Relaxed structures: In0.25Ga0.75Sb/GaSb on In0.125Al0.875Sb(001)

Each layer is strained to the substrate's lattice, and an alloy is one quasirandom cell.

A superlattice of the two layers (Ga41In7Sb48), relaxed in r2SCAN:
96
Lattice="8.7823 0 0 0 8.7823 0 0 0 36.7032" pbc="T T T"
Ga 4.447 0.004 0.78
In 8.74 0.004 0.782
Ga 4.432 4.386 0.782
Ga 8.734 4.387 0.769
Sb 2.188 4.389 2.193
Sb 2.294 0.002 2.277
Sb 6.585 4.379 2.37
Sb 6.503 0.012 2.453
In 2.206 2.219 3.935
In 2.205 6.563 3.93
Ga 6.567 6.568 3.903
Ga 6.567 2.214 3.956
Sb 8.695 2.194 5.541
Sb 4.494 6.573 5.524
Sb 8.672 6.586 5.5
Sb 4.47 2.207 5.566
Ga 4.436 4.409 7.033
Ga 8.728 4.409 7.026
Ga 4.438 8.762 7.035
Ga 8.73 8.762 7.03
Sb 2.203 4.474 8.456
Sb 2.193 8.693 8.477
Sb 6.585 -0.001 8.604
Sb 6.571 4.393 8.582
In 2.216 2.205 10.086
Ga 6.57 2.211 10.086
Ga 2.215 6.569 10.072
Ga 6.574 6.573 10.083
Sb 8.773 6.507 11.548
Sb 8.679 2.282 11.637
Sb 4.411 6.586 11.623
Sb 4.498 2.192 11.711
Ga 4.443 4.412 13.173
Ga 8.719 4.419 13.171
Ga 4.463 8.758 13.182
In 8.73 8.761 13.192
Sb 2.189 4.395 14.57
Sb 2.3 0 14.665
Sb 6.579 4.418 14.781
Sb 6.501 8.763 14.876
In 2.21 2.225 16.311
Ga 6.562 2.222 16.324
In 2.21 6.56 16.316
Ga 6.561 6.566 16.364
Sb 4.474 2.221 17.944
Sb 8.691 2.2 17.901
Sb 8.699 6.584 17.917
Sb 4.465 6.564 17.961
Ga 4.422 0.005 19.42
Ga 8.746 0.004 19.408
Ga 8.747 4.388 19.416
Ga 4.424 4.388 19.464
Sb 2.191 0.005 20.883
Sb 2.184 4.388 20.899
Sb 6.588 0.003 20.955
Sb 6.597 4.39 20.973
Ga 2.191 2.193 22.406
Ga 2.191 6.59 22.399
Ga 6.591 2.192 22.455
Ga 6.591 6.591 22.451
Sb 0.011 2.193 23.933
Sb 4.38 2.195 23.926
Sb 0.012 6.59 23.929
Sb 4.38 6.588 23.923
Ga 0.007 -0.001 25.428
Ga 4.385 0 25.427
Ga 0.007 4.392 25.429
Ga 4.385 4.392 25.427
Sb 2.194 0 26.93
Sb 6.59 0 26.921
Sb 2.195 4.392 26.935
Sb 6.588 4.392 26.927
Ga 2.193 2.192 28.429
Ga 6.591 2.192 28.43
Ga 2.193 6.591 28.429
Ga 6.591 6.591 28.43
Sb 0.005 2.193 29.938
Sb 4.388 2.185 29.921
Sb 0.005 6.589 29.937
Sb 4.388 6.598 29.921
Ga 0.009 -0.001 31.447
Ga 4.385 -0.001 31.441
Ga 0.01 4.392 31.437
Ga 4.385 4.392 31.393
Sb 2.223 4.393 32.927
Sb 6.565 4.392 32.891
Sb 6.586 8.781 32.933
Sb 2.2 8.781 32.969
Ga 6.569 2.215 34.403
Ga 6.57 6.567 34.407
Ga 2.221 2.215 34.455
Ga 2.221 6.567 34.463
Sb 8.76 2.281 35.882
Sb 8.758 6.501 35.891
Sb 4.423 2.197 35.968
Sb 4.426 6.584 35.976
